Relaxed point defects in RbFe2P2 (I4/mmm)

Each is one defect in a periodic cell, named by the atoms that it adds and removes. Nearby atoms may have rearranged, and its site needn't be the most stable one. Unless it was free, the lattice is the bulk crystal's, which may come from another functional.

One interstitial H atom (Fe16HP16Rb8), relaxed in r2SCAN with the lattice free:
41
Lattice="7.5997 -7.5997 -0.0002 -1.7985 9.6008 -6.9876 9.6008 -1.7985 6.9876" pbc="T T T"
P 3.917 3.886 -4.739
P 0.128 7.682 -4.748
Fe 5.781 0.094 -3.498
Fe 3.929 1.942 -3.484
Fe 7.757 1.997 -3.509
Fe 1.981 3.885 -3.476
Fe 5.836 3.918 -3.507
Fe 0.127 5.743 -3.49
Fe 3.916 5.844 -3.511
Fe 2.082 7.678 -3.514
P 5.773 -1.852 -2.257
P 9.691 2.033 -2.271
P 5.871 5.853 -2.269
P 9.628 -1.808 -2.215
P 1.986 1.936 -2.225
P 5.851 2.009 -2.243
Rb 7.645 -3.723 0.011
Rb 3.915 0.006 0.007
Rb 7.744 0.107 -0.03
Rb 11.573 0.151 0.025
Rb 3.969 3.932 -0.043
Rb 7.791 3.933 0.018
Rb 7.792 7.755 -0.043
H 9.579 -5.657 0.872
P 5.78 -1.859 2.207
P 9.636 -1.794 2.249
P 13.476 -1.752 2.22
P 5.841 1.995 2.239
P 9.685 2.039 2.23
P 9.579 -5.658 2.32
Fe 11.526 -5.634 3.479
Fe 9.604 -3.713 3.48
Fe 13.428 -3.658 3.49
Fe 7.679 -1.793 3.477
Fe 11.58 -1.806 3.504
Fe 5.844 0.041 3.474
Fe 9.638 0.142 3.511
Fe 7.779 1.996 3.498
P 11.513 -3.728 4.745
P 15.33 -7.505 4.773
Rb 13.416 -5.621 6.957

One interstitial O atom (Fe32OP32Rb16), relaxed in r2SCAN with the lattice free:
81
Lattice="-7.7645 -7.7645 0 -3.7288 11.4933 -0.0001 0.2301 23.0634 -14.085" pbc="T T T"
Rb -7.539 19.096 -14.039
Rb -3.569 23.066 -14.039
Rb -7.418 26.828 -14.042
Rb -3.536 30.71 -14.042
P -5.598 17.237 -11.821
P -9.398 21.037 -11.822
P -5.554 21.081 -11.799
P -1.709 21.126 -11.821
P -9.357 24.884 -11.799
P -5.51 24.926 -11.822
P -5.479 28.771 -11.8
P -9.436 17.199 -11.704
Fe -7.572 13.395 -10.553
Fe -5.632 15.334 -10.553
Fe -3.693 17.278 -10.557
Fe -5.551 19.139 -10.554
Fe -1.751 19.22 -10.557
Fe -11.301 21.004 -10.554
Fe -7.496 21.085 -10.554
Fe -3.611 21.078 -10.554
Fe -9.356 22.942 -10.555
Fe -5.557 23.024 -10.554
Fe -7.414 24.884 -10.555
Fe -5.476 26.828 -10.554
Fe -9.433 15.247 -10.517
Fe -7.485 17.196 -10.517
Fe -9.439 19.151 -10.518
Fe -3.624 24.966 -10.518
P -7.622 7.621 -9.266
P -7.572 11.452 -9.313
P -3.728 11.49 -9.28
P -7.522 15.285 -9.264
P -3.689 15.335 -9.313
P -7.485 19.151 -9.297
P -3.65 19.177 -9.283
P -3.623 23.012 -9.297
Rb -5.628 13.391 -7.096
Rb -9.445 17.208 -7.081
Rb -1.752 17.279 -7.083
Rb -5.546 21.073 -7.082
Rb -5.667 9.546 -7.024
Rb -9.48 13.353 -7.023
Rb -1.783 13.43 -7.024
Rb -5.59 17.243 -7.023
P -7.649 3.765 -4.799
P -7.618 7.617 -4.767
P -3.767 7.647 -4.799
P -7.557 11.468 -4.814
P -3.699 11.462 -4.79
P -7.561 15.324 -4.79
P -3.705 15.32 -4.814
P -3.643 19.17 -4.766
Fe -5.639 11.463 -3.602
Fe -7.562 13.385 -3.602
Fe -3.7 13.402 -3.602
Fe -5.622 15.324 -3.602
Fe -7.678 1.858 -3.525
Fe -9.538 3.71 -3.524
Fe -5.759 3.819 -3.524
Fe -7.619 5.672 -3.525
Fe -3.821 5.757 -3.524
Fe -9.571 7.619 -3.533
Fe -5.673 7.618 -3.525
Fe -1.859 7.676 -3.525
Fe -11.406 9.453 -3.533
Fe -3.712 9.536 -3.524
Fe -7.621 9.569 -3.533
Fe -9.455 11.404 -3.533
P -5.631 13.393 -2.47
P -5.719 1.863 -2.309
P -9.578 5.666 -2.31
P -1.865 5.717 -2.309
P -5.668 9.577 -2.31
P -5.784 -1.982 -2.243
P -9.581 1.814 -2.249
P -5.716 5.715 -2.25
O -1.902 1.9 -0.911
Rb -7.673 -0.093 -0.021
Rb -0.015 0.014 -0.009
Rb -3.789 3.787 -0.01
Rb -7.625 7.623 -0.022

One interstitial Cu atom (CuFe32P32Rb16), relaxed in r2SCAN with the lattice free:
81
Lattice="-7.8145 -7.8145 0 -3.7163 11.5307 -0.0001 0.2863 23.1571 -13.9778" pbc="T T T"
Rb -7.295 19.391 -13.956
Rb -3.764 22.922 -13.956
Cu -1.624 25.065 -13.976
Rb -7.387 26.922 -13.958
Rb -3.48 30.829 -13.958
P -5.57 17.302 -11.771
P -9.387 21.118 -11.77
P -1.675 21.197 -11.771
P -5.491 25.014 -11.77
P -1.623 25.065 -11.794
P -5.531 21.158 -11.701
P -9.33 24.957 -11.717
P -5.447 28.888 -11.716
Fe -7.577 13.434 -10.497
Fe -5.621 15.39 -10.497
Fe -7.478 17.251 -10.528
Fe -3.676 17.347 -10.483
Fe -9.436 19.209 -10.527
Fe -5.532 19.203 -10.485
Fe -1.719 19.303 -10.483
Fe -11.298 21.067 -10.496
Fe -7.485 21.156 -10.484
Fe -3.576 21.159 -10.485
Fe -9.341 23.012 -10.483
Fe -5.529 23.112 -10.484
Fe -1.624 23.106 -10.528
Fe -7.385 24.968 -10.483
Fe -3.582 25.064 -10.527
Fe -5.44 26.925 -10.496
P -7.579 11.485 -9.254
P -3.673 15.392 -9.254
P -7.497 19.191 -9.271
P -3.564 23.124 -9.271
P -7.616 7.614 -9.246
P -3.719 11.532 -9.217
P -7.542 15.355 -9.246
P -3.625 19.253 -9.218
Rb -5.672 9.579 -6.979
Rb -9.478 13.397 -6.98
Rb -5.629 13.442 -7.029
Rb -1.766 13.485 -6.979
Rb -9.436 17.249 -7.043
Rb -5.584 17.29 -6.98
Rb -1.716 17.343 -7.037
Rb -5.532 21.159 -7.038
P -7.675 3.766 -4.791
P -7.634 7.632 -4.761
P -3.767 7.673 -4.791
P -7.563 11.5 -4.755
P -3.687 15.376 -4.755
P -3.616 19.243 -4.761
P -3.728 11.541 -4.727
P -7.522 15.335 -4.728
Fe -7.714 1.854 -3.534
Fe -3.823 1.867 -3.472
Fe -9.575 3.719 -3.513
Fe -5.774 3.812 -3.512
Fe -1.869 3.821 -3.472
Fe -7.635 5.677 -3.533
Fe -3.813 5.772 -3.512
Fe -9.579 7.619 -3.519
Fe -5.678 7.633 -3.533
Fe -1.856 7.712 -3.534
Fe -7.62 9.577 -3.519
Fe -3.721 9.573 -3.513
Fe -9.486 11.443 -3.519
Fe -5.665 11.524 -3.471
Fe -3.711 13.478 -3.471
Fe -3.63 17.298 -3.519
P -5.816 -2 -2.268
P -9.612 1.796 -2.274
P -5.784 1.862 -2.272
P -9.565 5.669 -2.272
P -5.736 5.735 -2.273
P -1.863 5.782 -2.272
P -5.671 9.563 -2.272
P -1.909 1.907 -2.182
Rb -7.752 -0.064 -0.043
Rb -11.339 3.523 -0.048
Rb -4.012 4.01 -0.048
Rb -7.598 7.596 -0.043

One interstitial Na atom (Fe32NaP32Rb16), relaxed in r2SCAN with the lattice free:
81
Lattice="-7.7983 -7.7983 0 -3.7019 11.5002 -0.0008 0.2953 23.0999 -14.2369" pbc="T T T"
Rb -7.46 19.13 -14.219
Rb -3.545 23.044 -14.219
Rb -7.353 26.821 -14.219
Rb -3.438 30.735 -14.219
Rb -3.597 19.182 -13.478
P -9.349 21.033 -11.954
P -5.449 24.933 -11.954
P -5.558 17.223 -11.888
P -5.515 21.099 -11.856
P -1.639 21.142 -11.888
P -9.304 24.888 -11.92
P -1.594 24.977 -11.919
P -5.383 28.766 -11.854
Fe -9.399 19.13 -10.675
Fe -9.297 22.937 -10.676
Fe -7.353 24.882 -10.676
Fe -3.545 24.984 -10.675
Fe -7.53 13.38 -10.644
Fe -9.4 15.251 -10.644
Fe -5.594 15.316 -10.644
Fe -7.465 17.186 -10.644
Fe -3.643 17.26 -10.604
Fe -5.521 19.138 -10.605
Fe -1.676 19.228 -10.604
Fe -11.232 20.982 -10.644
Fe -7.465 21.085 -10.645
Fe -3.553 21.105 -10.605
Fe -5.5 23.049 -10.645
Fe -5.398 26.816 -10.644
P -7.586 7.574 -9.381
P -7.521 11.433 -9.397
P -3.707 11.493 -9.382
P -7.497 15.283 -9.374
P -3.647 15.307 -9.397
P -7.473 19.134 -9.398
P -3.599 19.183 -9.361
P -3.55 23.058 -9.398
Rb -5.601 13.387 -7.166
Rb -9.389 17.175 -7.177
Rb -1.702 17.286 -7.179
Rb -5.5 21.085 -7.168
Rb -5.632 9.546 -7.122
Rb -9.443 13.336 -7.112
Rb -1.76 13.418 -7.122
Rb -5.55 17.229 -7.112
P -7.647 3.677 -4.913
P -7.595 7.583 -4.937
P -3.689 7.635 -4.912
P -7.545 11.49 -4.913
P -3.704 15.331 -4.913
P -3.697 11.483 -4.849
P -7.497 15.283 -4.843
P -3.598 19.182 -4.845
Fe -7.597 5.599 -3.721
Fe -9.58 7.582 -3.722
Fe -5.611 7.585 -3.721
Fe -7.594 9.567 -3.722
Fe -7.694 1.82 -3.584
Fe -5.749 3.77 -3.614
Fe -3.782 5.737 -3.614
Fe -1.832 7.682 -3.584
Fe -3.687 9.531 -3.61
Fe -9.443 11.397 -3.616
Fe -5.648 11.492 -3.61
Fe -1.745 11.473 -3.61
Fe -7.498 13.347 -3.584
Fe -3.706 13.434 -3.61
Fe -5.561 15.284 -3.584
Fe -3.611 17.229 -3.616
P -9.535 5.644 -2.405
P -5.702 5.689 -2.36
P -9.49 9.477 -2.362
P -5.657 9.522 -2.405
P -9.598 1.787 -2.305
P -5.745 1.833 -2.339
P -1.891 1.879 -2.304
P -1.845 5.733 -2.339
Na -7.597 7.584 -1.814
Rb -7.686 -0.125 -0.043
Rb -3.804 3.792 -0.042
Rb -3.697 11.483 -0.043

One interstitial B atom (BFe32P32Rb16), relaxed in r2SCAN with the lattice free:
81
Lattice="7.7814 7.7805 0 11.5274 -3.7475 0.0804 -23.2026 -0.1386 -14.208" pbc="T T T"
Rb -19.38 -0.168 -14.091
Rb -11.587 -0.029 -14.108
Rb -15.399 3.812 -14.091
Rb -7.757 3.8 -14.108
Rb -15.254 -0.314 -13.94
P -9.701 -1.981 -11.859
P -17.362 1.795 -11.875
P -13.506 1.831 -11.877
P -9.66 1.872 -11.854
P -5.807 1.913 -11.859
P -13.48 5.693 -11.878
P -9.618 5.719 -11.877
P -5.743 5.737 -11.795
Fe -7.795 -1.939 -10.585
Fe -13.546 -0.069 -10.591
Fe -9.659 -0.07 -10.604
Fe -5.849 0.007 -10.585
Fe -15.422 1.799 -10.628
Fe -11.606 1.879 -10.611
Fe -7.717 1.872 -10.604
Fe -3.907 1.953 -10.573
Fe -13.479 3.749 -10.632
Fe -9.666 3.819 -10.611
Fe -5.764 3.802 -10.566
Fe -1.96 3.9 -10.573
Fe -11.536 5.693 -10.632
Fe -7.717 5.758 -10.591
Fe -3.808 5.758 -10.566
Fe -9.585 7.635 -10.628
P -11.601 -0.059 -9.353
P -7.728 3.813 -9.353
P -7.762 -0.025 -9.329
P -3.909 0.011 -9.33
P -0.051 0.044 -9.278
P -3.86 3.854 -9.297
P -0.017 3.902 -9.33
P 3.841 3.933 -9.271
Rb -5.89 -1.898 -7.125
Rb -9.664 1.877 -7.122
Rb -1.97 1.963 -7.081
Rb -5.776 5.769 -7.112
Rb -1.991 -1.86 -7.049
Rb -5.811 1.926 -7.044
Rb 1.853 1.984 -7.049
Rb -1.932 5.804 -7.044
P 3.725 4.049 -4.912
P -7.772 -0.015 -4.794
P -0.033 0.026 -4.766
P -3.915 0.061 -4.835
P 3.831 0.081 -4.75
P -0.067 3.908 -4.835
P 7.693 3.943 -4.75
P 7.655 0.119 -4.685
Fe 3.706 2.09 -3.783
Fe 5.684 4.068 -3.784
Fe -2.004 0.047 -3.559
Fe -0.054 1.997 -3.559
Fe 1.833 3.994 -3.579
Fe 3.78 5.941 -3.579
Fe 5.704 -3.774 -3.483
Fe 3.769 -1.817 -3.48
Fe 1.902 0.041 -3.503
Fe 11.548 2.069 -3.483
Fe 9.59 4.004 -3.48
Fe 7.733 5.871 -3.503
Fe 7.666 -1.826 -3.436
Fe 5.73 0.138 -3.379
Fe 9.6 0.107 -3.436
Fe 7.636 2.043 -3.378
B 5.51 2.264 -3.043
P 5.745 5.861 -2.35
P 1.913 2.029 -2.35
P 5.701 -1.862 -2.214
P 9.587 -1.814 -2.186
P 9.635 2.072 -2.214
P 13.444 2.111 -2.188
P 9.634 5.921 -2.222
P 6.236 1.537 -1.569
Rb 3.943 3.831 -0.105
Rb -0.017 0.01 -0.034
Rb 11.594 3.961 0.036

One interstitial C atom (CFe32P32Rb16), relaxed in r2SCAN with the lattice free:
81
Lattice="-7.777 -7.7769 0 -3.7299 11.5068 -0.0709 0.1769 23.154 -14.1912" pbc="T T T"
Rb -7.586 19.202 -14.171
Rb -3.65 23.139 -14.171
Rb -3.665 26.994 -14.222
P -5.954 29.283 -12.586
P -5.588 17.268 -11.959
P -1.716 21.14 -11.959
P -9.364 24.916 -11.964
P -9.446 17.221 -11.917
P -9.46 21.055 -11.924
P -5.57 21.122 -11.94
P -5.503 25.012 -11.924
C -1.591 17.143 -11.048
Fe -7.593 13.423 -10.674
Fe -9.442 15.268 -10.68
Fe -5.647 15.368 -10.674
Fe -7.492 17.218 -10.68
Fe -3.616 17.268 -10.733
Fe -9.434 19.151 -10.652
Fe -5.548 19.163 -10.713
Fe -1.716 19.169 -10.733
Fe -7.517 21.114 -10.699
Fe -3.611 21.1 -10.713
Fe -9.383 22.976 -10.695
Fe -5.562 23.069 -10.699
Fe -7.424 24.935 -10.695
Fe -3.599 24.986 -10.652
Fe -7.54 9.482 -10.429
Fe -1.706 15.315 -10.429
P -3.649 19.201 -9.459
P -7.574 11.524 -9.38
P -3.741 11.516 -9.365
P -7.548 15.323 -9.41
P -3.749 15.349 -9.38
P -7.476 19.169 -9.448
P -3.616 23.029 -9.448
P -7.539 7.537 -9.219
Rb -5.652 13.428 -7.166
Rb -9.417 17.193 -7.175
Rb -1.762 17.314 -7.174
Rb -5.557 21.109 -7.225
Rb -5.655 9.573 -7.064
Rb -9.498 13.375 -7.142
Rb -1.798 13.43 -7.064
Rb -5.6 17.273 -7.142
P -7.666 3.778 -4.861
P -7.629 7.627 -4.854
P -3.779 7.665 -4.861
P -7.59 11.488 -4.906
P -3.743 11.518 -4.85
P -7.548 15.323 -4.876
P -3.713 15.366 -4.906
P -3.671 19.223 -4.903
Fe -9.505 11.455 -3.661
Fe -3.68 17.28 -3.661
Fe -7.715 1.882 -3.587
Fe -5.771 3.823 -3.578
Fe -7.635 5.688 -3.605
Fe -3.825 5.77 -3.578
Fe -9.588 7.636 -3.639
Fe -5.69 7.633 -3.605
Fe -1.883 7.714 -3.587
Fe -7.638 9.586 -3.639
Fe -3.745 9.577 -3.606
Fe -5.695 11.531 -3.62
Fe -1.802 11.52 -3.606
Fe -7.551 13.385 -3.627
Fe -3.756 13.471 -3.62
Fe -5.61 15.327 -3.627
P -9.591 5.696 -2.383
P -5.698 9.589 -2.383
P -5.837 -1.942 -2.332
P -9.621 1.843 -2.329
P -5.775 1.879 -2.331
P -1.926 1.924 -2.271
P -5.738 5.736 -2.33
P -1.881 5.774 -2.331
Rb -7.803 7.802 -0.332
Rb -7.68 -0.098 -0.056
Rb -7.714 3.706 -0.087
Rb -3.708 7.712 -0.087
Rb -3.726 11.502 -0.107
